Relaxed surfaces of HfTi2N3 (P63/mmc)

Miller indices refer to the conventional cell with roughly a = 3.0 Å, c = 15.1 Å. A slab's termination, or an adsorbate's site, needn't be the most stable one. Unless it was free, the lattice is the bulk crystal's, which may come from another functional.

A (10-10) slab (8 Hf, 24 N and 16 Ti atoms), relaxed in r2SCAN with the first 24 atoms held:
48
Lattice="3.0467 0 0 0 15.2068 0 0 0 28.1926" pbc="T T F"
N 1.523 2.4 11.898
N 1.523 5.204 11.898
Ti 1.523 8.815 11.898
Ti 1.523 13.995 11.898
N 0 0 12.777
Hf 0 3.802 12.777
N 0 7.603 12.777
Hf 0 11.405 12.777
Ti 1.523 1.212 13.657
Ti 1.523 6.391 13.657
N 1.523 10.003 13.657
N 1.523 12.807 13.657
N 0 2.4 14.536
N 0 5.204 14.536
Ti 0 8.815 14.536
Ti 0 13.995 14.536
N 1.523 0 15.416
Hf 1.523 3.802 15.416
N 1.523 7.603 15.416
Hf 1.523 11.405 15.416
Ti 0 1.212 16.295
Ti 0 6.391 16.295
N 0 10.003 16.295
N 0 12.807 16.295
Hf 0 11.405 7.669
N 1.523 9.974 8.34
N 1.523 12.836 8.34
Ti 0 8.851 9.395
Ti 0 13.96 9.395
N 1.523 0.027 10.134
N 1.523 7.576 10.134
Hf 1.523 11.405 10.146
N 0 9.999 11.016
N 0 12.811 11.016
Ti 0 1.118 11.141
Ti 0 6.486 11.141
Ti 1.523 8.721 17.052
Ti 1.523 14.089 17.052
N 1.523 2.396 17.177
N 1.523 5.208 17.177
Hf 0 3.802 18.047
N 0 7.631 18.059
N 0 15.179 18.059
Ti 1.523 1.247 18.798
Ti 1.523 6.356 18.798
N 0 2.371 19.853
N 0 5.233 19.853
Hf 1.523 3.802 20.523

A (10-11) slab (8 Hf, 24 N and 16 Ti atoms), relaxed in r2SCAN with the first 22 atoms held:
48
Lattice="3.0467 0 0 1.5234 15.434 0 0 0 28.192" pbc="T T F"
N 3.047 1.162 11.787
N 1.523 8.803 12.22
N 3.047 14.081 12.243
N 3.047 3.924 12.266
N 1.523 11.566 12.699
Hf 1.523 2.393 12.893
Ti 3.047 7.483 12.884
Ti 1.523 15.125 13.317
N 1.523 6.138 13.543
Ti 3.047 12.586 13.769
Ti 3.047 4.794 14.202
Hf 1.523 9.884 14.193
N 1.523 0.71 14.386
N 3.047 8.352 14.82
N 1.523 13.63 14.843
N 1.523 3.473 14.866
N 3.047 11.115 15.299
Hf 3.047 1.941 15.493
Ti 1.523 7.032 15.483
Ti 3.047 14.674 15.917
N 3.047 5.687 16.143
Ti 1.523 12.135 16.369
N 1.523 12.44 7.817
Ti 3.047 13.302 8.652
Hf 1.523 10.732 9.046
N 3.047 9.203 9.517
N 1.523 14.553 9.735
N 3.047 11.967 10.108
Ti 1.523 7.963 10.406
Ti 1.523 0.026 10.835
N 3.047 6.568 10.943
Ti 1.523 13.017 11.214
Hf 3.047 10.328 11.588
Ti 1.523 5.311 11.742
Ti 1.523 4.349 16.751
Hf 3.047 9.322 16.791
N 3.047 0.253 16.989
N 3.047 3.03 17.456
N 1.523 7.914 17.496
N 3.047 13.178 17.452
Ti 3.047 6.497 17.959
Hf 1.523 1.494 18.08
Ti 1.523 14.288 18.399
N 1.523 5.24 18.738
Ti 3.047 3.869 19.248
N 3.047 15.216 19.623
N 1.523 2.599 20.099
Hf 3.047 1.074 20.527

A (20-21) slab (16 Hf, 48 N and 32 Ti atoms), relaxed in r2SCAN with the first 52 atoms held:
96
Lattice="3.0467 0 0 1.5234 30.5278 0 0 0 29.1174" pbc="T T F"
N 1.523 30.072 11.772
Ti 3.047 21.213 11.886
Hf 3.047 3.331 12.1
Ti 1.523 13.562 12.105
N 3.047 24.811 12.198
N 3.047 7.119 12.429
N 1.523 17.161 12.417
N 3.047 27.605 12.44
N 1.523 19.954 12.659
Ti 1.523 0.675 12.753
Hf 3.047 10.906 12.757
Ti 1.523 23.552 12.972
N 3.047 14.694 13.086
Ti 1.523 5.835 13.2
Hf 3.047 18.481 13.414
Ti 1.523 28.712 13.419
N 1.523 9.434 13.512
N 3.047 1.783 13.731
N 3.047 22.269 13.743
N 1.523 12.227 13.755
N 3.047 4.576 13.974
Ti 1.523 15.825 14.067
Hf 3.047 26.056 14.072
Ti 3.047 8.174 14.286
N 3.047 29.844 14.4
Ti 1.523 20.985 14.515
Hf 1.523 3.103 14.729
Ti 3.047 13.334 14.734
N 1.523 24.583 14.827
N 3.047 16.932 15.046
N 1.523 6.891 15.057
N 1.523 27.377 15.069
N 3.047 19.726 15.288
Ti 3.047 0.447 15.381
Hf 1.523 10.678 15.386
Ti 3.047 23.324 15.6
N 1.523 14.466 15.715
Ti 3.047 5.607 15.829
Hf 1.523 18.253 16.043
Ti 3.047 28.484 16.048
N 3.047 9.206 16.141
N 1.523 1.555 16.36
N 3.047 11.999 16.383
N 1.523 22.041 16.372
N 1.523 4.348 16.602
Ti 3.047 15.597 16.696
Hf 1.523 25.828 16.7
Ti 1.523 7.946 16.915
N 1.523 29.616 17.029
Ti 3.047 20.757 17.143
Hf 3.047 2.875 17.357
Ti 1.523 13.106 17.362
Hf 3.047 11.333 7.676
N 1.523 9.847 8.227
N 1.523 12.702 8.468
Hf 3.047 26.489 8.978
Ti 3.047 8.651 9.184
N 1.523 25.007 9.53
Ti 3.047 13.736 9.611
N 1.523 7.319 9.815
N 1.523 27.856 9.769
Hf 1.523 11.123 10.144
N 1.523 14.946 10.453
Ti 3.047 23.789 10.479
Ti 3.047 6.117 10.701
N 3.047 9.645 10.894
Ti 3.047 28.877 10.914
N 3.047 12.453 11.124
N 1.523 22.437 11.059
N 1.523 4.749 11.289
Hf 1.523 26.277 11.448
Ti 3.047 15.948 11.549
Ti 1.523 8.384 11.706
N 3.047 24.32 17.434
N 3.047 6.714 17.736
N 1.523 16.687 17.679
N 3.047 27.178 17.687
N 1.523 19.493 17.919
Ti 1.523 0.241 17.966
Ti 1.523 22.998 18.102
Ti 1.523 5.353 18.339
N 3.047 14.165 18.389
Ti 1.523 28.374 18.553
Hf 3.047 18.011 18.665
N 3.047 1.377 18.979
N 3.047 21.829 19.011
Ti 1.523 15.395 19.198
N 3.047 4.176 19.326
Ti 1.523 20.493 19.633
N 3.047 29.363 19.574
Hf 1.523 2.697 19.927
N 3.047 16.434 20.343
Ti 3.047 0.174 20.544
N 3.047 19.284 20.588
Hf 1.523 17.802 21.134
N 1.523 1.106 21.303

A (10-12) slab (10 Hf, 30 N and 20 Ti atoms), relaxed in r2SCAN:
60
Lattice="3.0467 0 0 0 16.0964 0 0 0 27.4997" pbc="T T F"
Hf 1.523 11.491 7.67
Ti 1.523 0.618 7.816
N 0 9.93 7.864
Ti 1.523 8.613 8.542
N 0 1.624 8.619
N 0 7.18 8.824
N 0 12.585 8.757
N 1.523 15.221 8.883
Ti 1.523 5.828 9.379
N 0 4.394 9.588
Hf 1.523 2.79 9.822
Ti 1.523 13.509 9.931
Hf 0 10.752 10.069
Ti 0 16.034 10.08
N 1.523 9.137 10.452
Ti 0 7.736 10.937
N 1.523 0.868 11.182
N 0 14.322 11.243
N 1.523 6.316 11.305
N 1.523 11.792 11.325
Ti 0 4.886 11.702
N 1.523 3.472 12.048
Hf 0 1.877 12.421
Ti 1.523 15.236 12.441
Ti 0 12.658 12.525
Hf 1.523 9.903 12.564
N 0 8.304 12.968
Ti 1.523 6.866 13.327
N 0 5.453 13.75
N 1.523 13.501 13.75
N 0 16.052 13.674
N 0 10.95 13.826
Ti 1.523 4.04 14.173
N 0 2.603 14.532
Hf 1.523 1.003 14.936
Ti 0 14.344 14.974
Hf 0 9.029 15.078
Ti 1.523 11.767 15.058
N 1.523 7.435 15.451
Ti 0 6.02 15.798
N 1.523 4.59 16.195
N 1.523 15.21 16.175
N 1.523 10.038 16.318
N 0 12.681 16.256
Ti 0 3.171 16.563
N 1.523 1.77 17.047
Hf 0 0.154 17.431
Ti 0 10.968 17.42
Ti 1.523 13.494 17.569
Hf 1.523 8.116 17.678
N 0 6.513 17.912
Ti 1.523 5.078 18.121
N 1.523 11.782 18.617
N 0 3.726 18.676
N 0 14.418 18.743
N 0 9.283 18.881
Ti 1.523 2.293 18.957
N 0 0.976 19.635
Ti 1.523 10.288 19.684
Hf 1.523 15.512 19.83

A (10-10) slab (8 Hf, 24 N and 16 Ti atoms), relaxed in r2SCAN with the first 32 atoms held:
48
Lattice="3.0467 0 0 0 15.2068 0 0 0 28.1926" pbc="T T F"
Ti 0 1.212 11.018
Ti 0 6.391 11.018
N 0 10.003 11.018
N 0 12.807 11.018
N 1.523 2.4 11.898
N 1.523 5.204 11.898
Ti 1.523 8.815 11.898
Ti 1.523 13.995 11.898
N 0 0 12.777
Hf 0 3.802 12.777
N 0 7.603 12.777
Hf 0 11.405 12.777
Ti 1.523 1.212 13.657
Ti 1.523 6.391 13.657
N 1.523 10.003 13.657
N 1.523 12.807 13.657
N 0 2.4 14.536
N 0 5.204 14.536
Ti 0 8.815 14.536
Ti 0 13.995 14.536
N 1.523 0 15.416
Hf 1.523 3.802 15.416
N 1.523 7.603 15.416
Hf 1.523 11.405 15.416
Ti 0 1.212 16.295
Ti 0 6.391 16.295
N 0 10.003 16.295
N 0 12.807 16.295
N 1.523 2.4 17.175
N 1.523 5.204 17.175
Ti 1.523 8.815 17.175
Ti 1.523 13.995 17.175
Hf 0 11.405 7.668
N 1.523 9.975 8.339
N 1.523 12.835 8.339
Ti 0 8.841 9.393
Ti 0 13.969 9.393
N 1.523 0.062 10.088
N 1.523 7.541 10.088
Hf 1.523 11.405 10.145
Hf 0 3.802 18.047
N 0 7.665 18.104
N 0 15.145 18.104
Ti 1.523 1.238 18.8
Ti 1.523 6.365 18.8
N 0 2.372 19.854
N 0 5.231 19.854
Hf 1.523 3.802 20.525

A (10-10) slab (8 Hf, 24 N and 16 Ti atoms), relaxed in r2SCAN with the first 24 atoms held:
48
Lattice="3.0467 0 0 0 15.2068 0 0 0 28.1926" pbc="T T F"
Hf 0 11.405 6.418
N 1.523 9.975 7.089
N 1.523 12.835 7.089
Ti 0 8.841 8.143
Ti 0 13.969 8.143
N 1.523 0.062 8.838
N 1.523 7.541 8.838
Hf 1.523 11.405 8.895
Ti 0 1.212 9.768
Ti 0 6.391 9.768
N 0 10.003 9.768
N 0 12.807 9.768
N 1.523 2.4 10.648
N 1.523 5.204 10.648
Ti 1.523 8.815 10.648
Ti 1.523 13.995 10.648
N 0 0 11.527
Hf 0 3.802 11.527
N 0 7.603 11.527
Hf 0 11.405 11.527
Ti 1.523 1.212 12.407
Ti 1.523 6.391 12.407
N 1.523 10.003 12.407
N 1.523 12.807 12.407
N 0 2.42 13.246
N 0 5.183 13.246
Ti 0 8.821 13.241
Ti 0 13.989 13.241
N 1.523 0.002 14.143
N 1.523 7.601 14.143
Hf 1.523 3.802 14.152
Hf 1.523 11.405 14.317
Ti 0 1.224 14.976
Ti 0 6.379 14.976
N 0 9.969 15.068
N 0 12.841 15.068
Ti 1.523 8.678 15.796
Ti 1.523 14.133 15.796
N 1.523 2.401 15.892
N 1.523 5.202 15.892
N 0 0 16.785
Hf 0 3.802 16.769
N 0 7.603 16.785
Ti 1.523 1.263 17.511
Ti 1.523 6.341 17.511
N 0 2.375 18.575
N 0 5.228 18.575
Hf 1.523 3.802 19.246

A (10-10) slab with H added as an adsorbate (1 H, 16 Hf, 48 N and 32 Ti atoms), relaxed in r2SCAN with the first 48 atoms held:
97
Lattice="6.0934 0 0 0 15.2068 0 0 0 28.1926" pbc="T T F"
Hf 0 11.405 6.418
Hf 3.047 11.405 6.418
N 1.523 9.975 7.089
N 4.57 9.975 7.089
N 1.523 12.835 7.089
N 4.57 12.835 7.089
Ti 0 8.841 8.143
Ti 3.047 8.841 8.143
Ti 0 13.969 8.143
Ti 3.047 13.969 8.143
N 1.523 0.062 8.838
N 4.57 0.062 8.838
N 1.523 7.541 8.838
N 4.57 7.541 8.838
Hf 1.523 11.405 8.895
Hf 4.57 11.405 8.895
Ti 0 1.212 9.768
Ti 3.047 1.212 9.768
Ti 0 6.391 9.768
Ti 3.047 6.391 9.768
N 0 10.003 9.768
N 3.047 10.003 9.768
N 0 12.807 9.768
N 3.047 12.807 9.768
N 1.523 2.4 10.648
N 4.57 2.4 10.648
N 1.523 5.204 10.648
N 4.57 5.204 10.648
Ti 1.523 8.815 10.648
Ti 4.57 8.815 10.648
Ti 1.523 13.995 10.648
Ti 4.57 13.995 10.648
N 0 0 11.527
N 3.047 0 11.527
Hf 0 3.802 11.527
Hf 3.047 3.802 11.527
N 0 7.603 11.527
N 3.047 7.603 11.527
Hf 0 11.405 11.527
Hf 3.047 11.405 11.527
Ti 1.523 1.212 12.407
Ti 4.57 1.212 12.407
Ti 1.523 6.391 12.407
Ti 4.57 6.391 12.407
N 1.523 10.003 12.407
N 4.57 10.003 12.407
N 1.523 12.807 12.407
N 4.57 12.807 12.407
N 0 2.422 13.244
N 3.047 2.422 13.242
N 0 5.181 13.244
N 3.047 5.182 13.242
Ti 0 8.821 13.24
Ti 3.047 8.821 13.241
Ti 0 13.989 13.24
Ti 3.047 13.99 13.241
N 1.523 0.003 14.146
N 4.571 0.003 14.146
N 1.523 7.6 14.146
N 4.571 7.6 14.146
Hf 1.521 3.802 14.156
Hf 4.572 3.802 14.156
Hf 1.523 11.405 14.317
Hf 4.571 11.405 14.317
Ti 0 1.232 14.976
Ti 3.047 1.224 14.971
Ti 0 6.371 14.976
Ti 3.047 6.38 14.971
N 0 9.967 15.07
N 3.047 9.969 15.071
N 0 12.843 15.07
N 3.047 12.841 15.071
Ti 1.527 8.682 15.793
Ti 4.566 8.682 15.793
Ti 1.527 14.128 15.793
Ti 4.566 14.128 15.793
N 1.53 2.4 15.891
N 4.563 2.4 15.891
N 1.53 5.204 15.891
N 4.563 5.204 15.891
N 0 0.009 16.775
N 3.047 0.005 16.789
Hf 0 3.802 16.795
Hf 3.047 3.802 16.763
N 0 7.594 16.775
N 3.047 7.598 16.789
Ti 1.524 1.274 17.513
Ti 4.57 1.274 17.513
Ti 1.524 6.329 17.513
Ti 4.57 6.329 17.513
N 0 2.357 18.514
N 0 5.246 18.514
N 3.047 2.391 18.599
N 3.047 5.212 18.599
Hf 1.502 3.802 19.301
Hf 4.591 3.802 19.301
H 0 3.802 20.714

A (10-10) slab with H added as an adsorbate (1 H, 16 Hf, 48 N and 32 Ti atoms), relaxed in r2SCAN with the first 48 atoms held:
97
Lattice="6.0934 0 0 0 15.2068 0 0 0 28.1926" pbc="T T F"
Hf 0 11.405 6.418
Hf 3.047 11.405 6.418
N 1.523 9.975 7.089
N 4.57 9.975 7.089
N 1.523 12.835 7.089
N 4.57 12.835 7.089
Ti 0 8.841 8.143
Ti 3.047 8.841 8.143
Ti 0 13.969 8.143
Ti 3.047 13.969 8.143
N 1.523 0.062 8.838
N 4.57 0.062 8.838
N 1.523 7.541 8.838
N 4.57 7.541 8.838
Hf 1.523 11.405 8.895
Hf 4.57 11.405 8.895
Ti 0 1.212 9.768
Ti 3.047 1.212 9.768
Ti 0 6.391 9.768
Ti 3.047 6.391 9.768
N 0 10.003 9.768
N 3.047 10.003 9.768
N 0 12.807 9.768
N 3.047 12.807 9.768
N 1.523 2.4 10.648
N 4.57 2.4 10.648
N 1.523 5.204 10.648
N 4.57 5.204 10.648
Ti 1.523 8.815 10.648
Ti 4.57 8.815 10.648
Ti 1.523 13.995 10.648
Ti 4.57 13.995 10.648
N 0 0 11.527
N 3.047 0 11.527
Hf 0 3.802 11.527
Hf 3.047 3.802 11.527
N 0 7.603 11.527
N 3.047 7.603 11.527
Hf 0 11.405 11.527
Hf 3.047 11.405 11.527
Ti 1.523 1.212 12.407
Ti 4.57 1.212 12.407
Ti 1.523 6.391 12.407
Ti 4.57 6.391 12.407
N 1.523 10.003 12.407
N 4.57 10.003 12.407
N 1.523 12.807 12.407
N 4.57 12.807 12.407
N 0.001 2.419 13.245
N 3.046 2.419 13.245
N 0.001 5.184 13.245
N 3.046 5.184 13.245
Ti 0 8.823 13.24
Ti 3.046 8.823 13.24
Ti 0 13.987 13.24
Ti 3.046 13.987 13.24
N 1.523 0.002 14.145
N 4.57 0.003 14.147
Hf 4.57 3.802 14.147
N 1.523 7.601 14.145
N 4.57 7.6 14.146
Hf 1.523 3.802 14.157
Hf 1.523 11.405 14.318
Hf 4.57 11.405 14.318
Ti 0.004 1.229 14.982
Ti 3.043 1.229 14.982
Ti 0.004 6.374 14.982
Ti 3.043 6.374 14.982
N 0 9.966 15.071
N 3.047 9.966 15.071
N 0 12.844 15.071
N 3.047 12.844 15.071
Ti 1.523 8.678 15.797
Ti 4.57 8.681 15.796
Ti 1.523 14.132 15.797
Ti 4.57 14.129 15.796
N 1.523 2.4 15.894
N 4.57 2.403 15.886
N 1.523 5.204 15.894
N 4.57 5.201 15.885
N 0.001 0.004 16.788
N 3.046 0.004 16.788
Hf 3.058 3.802 16.761
Hf 6.083 3.802 16.761
N 0 7.599 16.789
N 3.046 7.599 16.789
Ti 1.523 1.272 17.521
Ti 4.57 1.258 17.508
Ti 1.523 6.331 17.521
Ti 4.57 6.346 17.508
N 0.003 2.391 18.575
N 3.044 2.391 18.575
N 0.003 5.213 18.576
N 3.044 5.213 18.576
Hf 4.57 3.802 19.227
Hf 1.523 3.802 19.316
H 1.523 3.798 21.215
